Relaxed structures: Fd-3m NdMg2(100) on Fd-3m Si(100)

2 cells of NdMg2(100) on 5 of Si(100), with [010] along [01-3]; the film is strained by −0.8% and −0.8% in the plane and +0.6% along its normal. The learned potential PET-MAD placed the film on the substrate, for up to three pairs of terminations. DFT then relaxed up to 6 Å on each side of the interface, with the rest of the substrate held and the rest of the film rigid, and the same atoms of each slab alone.

The interface (10 H, 24 Mg, 12 Nd and 85 Si atoms), relaxed in r2SCAN+rVV10:
131
Lattice="3.8403 7.6806 0 -7.6806 3.8403 0 0 0 50.4" pbc="T T F"
H -1.918 1.659 7.314
H -5.758 5.5 7.314
H -1.918 5.5 7.314
H 1.923 5.5 7.314
H -1.918 9.34 7.314
H -5.766 3.691 8.464
H -1.926 3.691 8.464
H -5.766 7.531 8.464
H -1.926 7.531 8.464
H 1.915 7.531 8.464
Si -1.92 2.223 8.687
Si -5.761 6.063 8.687
Si -1.92 6.063 8.687
Si 1.92 6.063 8.687
Si -1.92 9.904 8.687
Si -0.001 1.895 9.979
Si -3.842 5.736 9.979
Si -0.001 5.736 9.979
Si -3.842 9.576 9.979
Si -0.001 9.576 9.979
Si -3.84 3.818 11.335
Si 0 3.818 11.335
Si -3.84 7.658 11.335
Si 0 7.658 11.335
Si -3.84 11.498 11.335
Si -5.761 3.842 12.691
Si -1.921 3.842 12.691
Si 1.92 3.842 12.691
Si -1.921 7.683 12.691
Si 1.92 7.683 12.691
Si -1.92 1.92 14.046
Si -5.76 5.76 14.046
Si -1.92 5.76 14.046
Si 1.92 5.76 14.046
Si -1.92 9.601 14.046
Si -3.84 1.92 15.403
Si 0 1.92 15.403
Si -3.84 5.76 15.403
Si 0 5.76 15.403
Si -3.84 9.601 15.403
Si 0 0 16.761
Si -3.84 3.84 16.761
Si 0 3.84 16.761
Si -3.84 7.681 16.761
Si 0 7.681 16.761
Si -5.76 3.84 18.119
Si -1.92 3.84 18.119
Si 1.92 3.84 18.119
Si -1.92 7.681 18.119
Si 1.92 7.681 18.119
Si -1.92 1.92 19.477
Si -5.76 5.76 19.477
Si -1.92 5.76 19.477
Si 1.92 5.76 19.477
Si -1.92 9.601 19.477
Si -3.84 1.92 20.834
Si 0 1.92 20.834
Si -3.84 5.76 20.834
Si 0 5.76 20.834
Si -3.84 9.601 20.834
Si 0 0 22.192
Si -3.84 3.84 22.192
Si 0 3.84 22.192
Si -3.84 7.681 22.192
Si 0 7.681 22.192
Si -5.76 3.84 23.55
Si -1.92 3.84 23.55
Si 1.92 3.84 23.55
Si -1.92 7.681 23.55
Si 1.92 7.681 23.55
Si -1.92 1.92 24.908
Si -5.76 5.76 24.908
Si -1.92 5.76 24.908
Si 1.92 5.76 24.908
Si -1.92 9.601 24.908
Si -3.842 1.974 26.225
Si -0.005 5.705 26.25
Si -0.001 1.84 26.275
Si -3.837 5.799 26.275
Si -3.833 9.633 26.312
Si 0.031 7.694 27.466
Si -0.039 3.742 27.599
Si -3.882 3.882 27.606
Si -3.82 7.715 27.668
Si -3.832 11.509 27.766
Si -1.78 7.735 28.918
Si -1.976 3.785 28.955
Si 1.871 3.779 29
Si 1.792 7.647 28.972
Si -5.683 3.903 29.116
Si -1.38 5.757 30.188
Si 1.182 5.732 30.255
Si -2.723 1.789 30.383
Si -1.206 9.655 30.394
Si -5.308 5.798 30.537
Nd -3.639 8.214 31.155
Nd -0.325 2.998 31.26
Mg -3.244 4.924 32.181
Mg 2.312 7.287 32.153
Mg -6.241 3.843 32.255
Mg -0.286 6.103 32.603
Nd -0.023 9.42 33.299
Nd -5.723 6.994 33.674
Mg -0.511 1.106 34.519
Mg -1.399 4.02 34.507
Mg -2.45 6.919 34.488
Mg -3.524 9.755 34.47
Nd -4.75 4.44 35.632
Nd 0.892 6.469 35.707
Mg -2.434 2.094 36.719
Mg 0.446 3.053 36.717
Mg -4.354 7.854 36.719
Mg -1.474 8.814 36.717
Nd -1.954 5.456 37.809
Nd -3.874 11.216 37.809
Mg -4.353 3.049 38.919
Mg 1.407 4.969 38.919
Mg -5.316 5.935 38.916
Mg 0.444 7.855 38.916
Nd -0.999 2.574 40.105
Nd -2.919 8.334 40.105
Mg -6.264 4.017 41.099
Mg -3.412 4.966 41.097
Mg -0.504 5.937 41.099
Mg 2.349 6.886 41.097
Nd -5.796 7.374 42.172
Nd -0.036 9.294 42.172
Mg -0.52 1.135 43.196
Mg -1.476 4.009 43.195
Mg -2.441 6.895 43.196
Mg -3.396 9.77 43.195

The strained slab of Fd-3m NdMg2(100) alone (24 Mg and 12 Nd atoms), relaxed in r2SCAN+rVV10:
36
Lattice="3.8403 7.6806 0 -7.6806 3.8403 0 0 0 25.6" pbc="T T F"
Nd -1.018 2.744 7.079
Nd -2.909 8.514 7.079
Mg -6.248 4.204 7.749
Mg -3.439 5.141 7.75
Mg -0.485 6.117 7.749
Mg 2.323 7.053 7.75
Nd -0.041 9.469 8.833
Nd -5.801 7.549 8.851
Mg -0.523 1.304 9.998
Mg -1.485 4.19 9.997
Mg -2.439 7.066 9.998
Mg -3.401 9.953 9.998
Nd -4.841 4.665 11.202
Nd 0.918 6.59 11.202
Mg -2.441 2.268 12.153
Mg 0.439 3.227 12.151
Mg -4.361 8.028 12.153
Mg -1.481 8.988 12.151
Nd -1.961 5.63 13.243
Nd -3.881 11.39 13.243
Mg -4.36 3.223 14.353
Mg 1.4 5.143 14.353
Mg -5.323 6.109 14.351
Mg 0.437 8.03 14.351
Nd -1.006 2.748 15.539
Nd -2.926 8.508 15.539
Mg -6.271 4.191 16.533
Mg -3.419 5.14 16.531
Mg -0.511 6.111 16.533
Mg 2.341 7.061 16.531
Nd -5.803 7.548 17.606
Nd -0.043 9.468 17.606
Mg -0.527 1.309 18.63
Mg -1.483 4.184 18.629
Mg -2.448 7.07 18.63
Mg -3.403 9.944 18.629

The interface (10 H, 24 Mg, 12 Nd and 85 Si atoms), relaxed in r2SCAN+rVV10:
131
Lattice="3.8403 7.6806 0 -7.6806 3.8403 0 0 0 50.4" pbc="T T F"
H -1.918 1.659 7.036
H -5.758 5.5 7.036
H -1.918 5.5 7.036
H 1.923 5.5 7.036
H -1.918 9.34 7.036
H -5.766 3.691 8.186
H -1.926 3.691 8.186
H -5.766 7.531 8.186
H -1.926 7.531 8.186
H 1.915 7.531 8.186
Si -1.92 2.223 8.41
Si -5.761 6.063 8.41
Si -1.92 6.063 8.41
Si 1.92 6.063 8.41
Si -1.92 9.904 8.41
Si -0.001 1.895 9.701
Si -3.842 5.736 9.701
Si -0.001 5.736 9.701
Si -3.842 9.576 9.701
Si -0.001 9.576 9.701
Si -3.84 3.818 11.057
Si 0 3.818 11.057
Si -3.84 7.658 11.057
Si 0 7.658 11.057
Si -3.84 11.498 11.057
Si -5.761 3.842 12.413
Si -1.921 3.842 12.413
Si 1.92 3.842 12.413
Si -1.921 7.683 12.413
Si 1.92 7.683 12.413
Si -1.92 1.92 13.768
Si -5.76 5.76 13.768
Si -1.92 5.76 13.768
Si 1.92 5.76 13.768
Si -1.92 9.601 13.768
Si -3.84 1.92 15.126
Si 0 1.92 15.126
Si -3.84 5.76 15.126
Si 0 5.76 15.126
Si -3.84 9.601 15.126
Si 0 0 16.484
Si -3.84 3.84 16.484
Si 0 3.84 16.484
Si -3.84 7.681 16.484
Si 0 7.681 16.484
Si -5.76 3.84 17.841
Si -1.92 3.84 17.841
Si 1.92 3.84 17.841
Si -1.92 7.681 17.841
Si 1.92 7.681 17.841
Si -1.92 1.92 19.199
Si -5.76 5.76 19.199
Si -1.92 5.76 19.199
Si 1.92 5.76 19.199
Si -1.92 9.601 19.199
Si -3.84 1.92 20.557
Si 0 1.92 20.557
Si -3.84 5.76 20.557
Si 0 5.76 20.557
Si -3.84 9.601 20.557
Si 0 0 21.915
Si -3.84 3.84 21.915
Si 0 3.84 21.915
Si -3.84 7.681 21.915
Si 0 7.681 21.915
Si -5.76 3.84 23.272
Si -1.92 3.84 23.272
Si 1.92 3.84 23.272
Si -1.92 7.681 23.272
Si 1.92 7.681 23.272
Si -1.92 1.92 24.63
Si -5.76 5.76 24.63
Si -1.92 5.76 24.63
Si 1.92 5.76 24.63
Si -1.92 9.601 24.63
Si -3.823 1.911 25.972
Si -0.022 1.929 26.012
Si -0.015 5.681 26.005
Si -3.821 5.805 25.968
Si -3.846 9.623 26.007
Si -3.762 3.871 27.269
Si -0.016 7.631 27.27
Si -3.831 7.708 27.363
Si 3.779 7.705 27.387
Si -0.087 3.784 27.476
Si -5.688 3.947 28.557
Si -1.873 7.722 28.68
Si -5.743 7.649 28.752
Si 1.803 7.598 28.752
Si -2.076 3.847 28.918
Si -1.35 9.719 29.83
Si -2.795 1.794 30.006
Si -5.406 5.689 30.113
Si 1.877 5.689 30.183
Mg -0.792 6.119 30.474
Mg -3.554 11.305 30.789
Si -3.208 5.023 31.04
Nd -0.426 2.97 31.294
Nd -3.408 8.025 31.271
Mg -4.395 2.949 32.395
Mg 0.983 8.032 32.447
Mg 1.421 5.197 32.834
Mg -5.332 5.755 32.835
Nd -2.013 5.436 33.75
Nd -3.775 11.217 34.122
Mg -1.387 8.759 34.707
Mg -2.395 2.134 34.846
Mg 0.466 3.118 34.823
Mg -4.3 7.833 34.829
Nd 1.021 6.462 35.935
Nd -4.806 4.478 35.96
Mg -0.47 1.139 37.052
Mg -1.43 4.019 37.05
Mg -2.39 6.9 37.052
Mg -3.35 9.78 37.05
Nd -5.74 7.383 38.12
Nd 0.02 9.303 38.12
Mg -6.228 4.02 39.237
Mg -0.467 5.94 39.237
Mg -3.351 4.979 39.255
Mg 2.409 6.899 39.255
Nd -0.914 2.586 40.381
Nd -2.834 8.346 40.381
Mg -4.312 3.049 41.466
Mg 1.449 4.969 41.466
Mg -5.281 5.936 41.466
Mg 0.48 7.856 41.466
Nd -1.942 5.452 42.391
Nd -3.863 11.212 42.391
Mg 0.204 2.967 43.42
Mg -1.717 8.727 43.42

The strained slab of Fd-3m NdMg2(100) alone (24 Mg and 12 Nd atoms), relaxed in r2SCAN+rVV10:
36
Lattice="3.8403 7.6806 0 -7.6806 3.8403 0 0 0 25.92" pbc="T T F"
Mg -0.654 5.765 6.639
Mg 2.676 6.875 6.632
Nd -0.907 2.481 7.732
Nd -2.826 8.24 7.732
Mg -4.282 2.994 8.528
Mg -5.219 5.805 8.528
Mg 1.505 4.855 8.593
Mg 0.527 7.788 8.593
Nd -1.88 5.356 9.65
Nd -3.785 11.122 9.648
Mg -2.359 2.022 10.792
Mg 0.545 2.941 10.785
Mg -4.264 7.736 10.792
Mg -1.389 8.744 10.785
Nd -4.73 4.407 11.982
Nd 1.032 6.327 11.953
Mg -0.432 1.04 12.969
Mg -1.393 3.92 12.966
Mg -2.352 6.801 12.969
Mg -3.313 9.681 12.966
Nd -5.703 7.284 14.037
Nd 0.058 9.204 14.037
Mg -6.19 3.921 15.154
Mg -3.314 4.88 15.172
Mg -0.43 5.841 15.154
Mg 2.447 6.8 15.172
Nd -0.877 2.487 16.297
Nd -2.797 8.247 16.297
Mg -4.274 2.949 17.383
Mg 1.486 4.87 17.383
Mg -5.243 5.837 17.382
Mg 0.517 7.757 17.382
Nd -1.905 5.352 18.307
Nd -3.825 11.113 18.307
Mg 0.241 2.868 19.336
Mg -1.679 8.628 19.336

The interface (10 H, 24 Mg, 12 Nd and 85 Si atoms), relaxed in r2SCAN+rVV10:
131
Lattice="3.8403 7.6806 0 -7.6806 3.8403 0 0 0 50.4" pbc="T T F"
H -1.918 1.659 7.114
H -5.758 5.5 7.114
H -1.918 5.5 7.114
H 1.923 5.5 7.114
H -1.918 9.34 7.114
H -5.766 3.691 8.264
H -1.926 3.691 8.264
H -5.766 7.531 8.264
H -1.926 7.531 8.264
H 1.915 7.531 8.264
Si -1.92 2.223 8.488
Si -5.761 6.063 8.488
Si -1.92 6.063 8.488
Si 1.92 6.063 8.488
Si -1.92 9.904 8.488
Si -0.001 1.895 9.779
Si -3.842 5.736 9.779
Si -0.001 5.736 9.779
Si -3.842 9.576 9.779
Si -0.001 9.576 9.779
Si -3.84 3.818 11.135
Si 0 3.818 11.135
Si -3.84 7.658 11.135
Si 0 7.658 11.135
Si -3.84 11.498 11.135
Si -5.761 3.842 12.491
Si -1.921 3.842 12.491
Si 1.92 3.842 12.491
Si -1.921 7.683 12.491
Si 1.92 7.683 12.491
Si -1.92 1.92 13.846
Si -5.76 5.76 13.846
Si -1.92 5.76 13.846
Si 1.92 5.76 13.846
Si -1.92 9.601 13.846
Si -3.84 1.92 15.204
Si 0 1.92 15.204
Si -3.84 5.76 15.204
Si 0 5.76 15.204
Si -3.84 9.601 15.204
Si 0 0 16.561
Si -3.84 3.84 16.561
Si 0 3.84 16.561
Si -3.84 7.681 16.561
Si 0 7.681 16.561
Si -5.76 3.84 17.919
Si -1.92 3.84 17.919
Si 1.92 3.84 17.919
Si -1.92 7.681 17.919
Si 1.92 7.681 17.919
Si -1.92 1.92 19.277
Si -5.76 5.76 19.277
Si -1.92 5.76 19.277
Si 1.92 5.76 19.277
Si -1.92 9.601 19.277
Si -3.84 1.92 20.635
Si 0 1.92 20.635
Si -3.84 5.76 20.635
Si 0 5.76 20.635
Si -3.84 9.601 20.635
Si 0 0 21.992
Si -3.84 3.84 21.992
Si 0 3.84 21.992
Si -3.84 7.681 21.992
Si 0 7.681 21.992
Si -5.76 3.84 23.35
Si -1.92 3.84 23.35
Si 1.92 3.84 23.35
Si -1.92 7.681 23.35
Si 1.92 7.681 23.35
Si -1.92 1.92 24.708
Si -5.76 5.76 24.708
Si -1.92 5.76 24.708
Si 1.92 5.76 24.708
Si -1.92 9.601 24.708
Si -3.84 1.997 26.047
Si 0.005 1.836 26.051
Si -0.007 5.71 26.056
Si -3.837 5.803 26.066
Si -3.838 9.612 26.122
Si -0.014 7.708 27.286
Si -0.013 3.732 27.373
Si -3.846 3.921 27.443
Si -7.648 3.836 27.544
Si -3.823 7.682 27.486
Si 1.809 7.74 28.737
Si -1.91 3.806 28.774
Si 1.87 3.775 28.76
Si -1.816 7.679 28.79
Si -5.69 3.88 28.928
Si -1.042 5.727 29.94
Si 1.401 5.755 29.923
Si -2.736 1.94 30.117
Si -1.362 9.538 30.2
Si -5.758 5.859 30.312
Mg -3.186 6.487 31.442
Mg -0.604 0.992 31.453
Mg -4.013 9.535 31.57
Mg -1.818 3.878 31.727
Nd -5.267 3.972 32.356
Nd 0.446 6.214 32.654
Mg -2.77 1.787 33.65
Mg -1.955 8.479 33.627
Mg 0.081 2.806 33.789
Mg -4.743 7.586 33.757
Nd -2.356 5.127 34.811
Nd 3.418 7.154 34.788
Mg -4.757 2.748 35.828
Mg 1.03 4.702 35.89
Mg -5.68 5.622 35.851
Mg 0.038 7.568 35.881
Nd -1.38 2.266 37.017
Nd -3.3 8.027 37.017
Mg -6.659 3.706 38.104
Mg -3.78 4.665 38.102
Mg -0.899 5.626 38.104
Mg 1.98 6.585 38.102
Nd 1.503 3.225 39.188
Nd -0.417 8.986 39.188
Mg -0.897 0.817 40.292
Mg -1.857 3.704 40.294
Mg -2.817 6.577 40.292
Mg -3.778 9.465 40.294
Nd -5.215 4.179 41.438
Nd 0.546 6.099 41.438
Mg -2.833 1.772 42.517
Mg 0.081 2.741 42.518
Mg -4.753 7.532 42.517
Mg -1.839 8.502 42.518
Nd -2.341 5.132 43.299
Nd 3.42 7.052 43.299

The strained slab of Fd-3m NdMg2(100) alone (24 Mg and 12 Nd atoms), relaxed in r2SCAN+rVV10:
36
Lattice="3.8403 7.6806 0 -7.6806 3.8403 0 0 0 25.6" pbc="T T F"
Mg -0.875 0.795 6.991
Mg -1.859 3.742 6.99
Mg -2.795 6.555 6.991
Mg -3.779 9.503 6.99
Nd -5.205 4.189 8.071
Nd 0.555 6.109 8.071
Mg -2.832 1.779 9.06
Mg 0.101 2.758 9.06
Mg -4.752 7.54 9.06
Mg -1.819 8.518 9.06
Nd -2.326 5.148 10.022
Nd 3.435 7.068 10.022
Mg -4.726 2.756 11.245
Mg 1.034 4.676 11.245
Mg -5.682 5.622 11.245
Mg 0.079 7.542 11.245
Nd -1.362 2.27 12.354
Nd -3.283 8.03 12.354
Mg -6.642 3.709 13.441
Mg -3.763 4.668 13.439
Mg -0.882 5.629 13.441
Mg 1.997 6.589 13.439
Nd 1.52 3.229 14.524
Nd -0.4 8.989 14.524
Mg -0.88 0.82 15.629
Mg -1.84 3.708 15.631
Mg -2.8 6.581 15.629
Mg -3.76 9.469 15.631
Nd -5.198 4.182 16.775
Nd 0.563 6.102 16.775
Mg -2.815 1.775 17.853
Mg 0.099 2.745 17.855
Mg -4.736 7.536 17.853
Mg -1.822 8.505 17.855
Nd -2.324 5.136 18.636
Nd 3.437 7.056 18.636
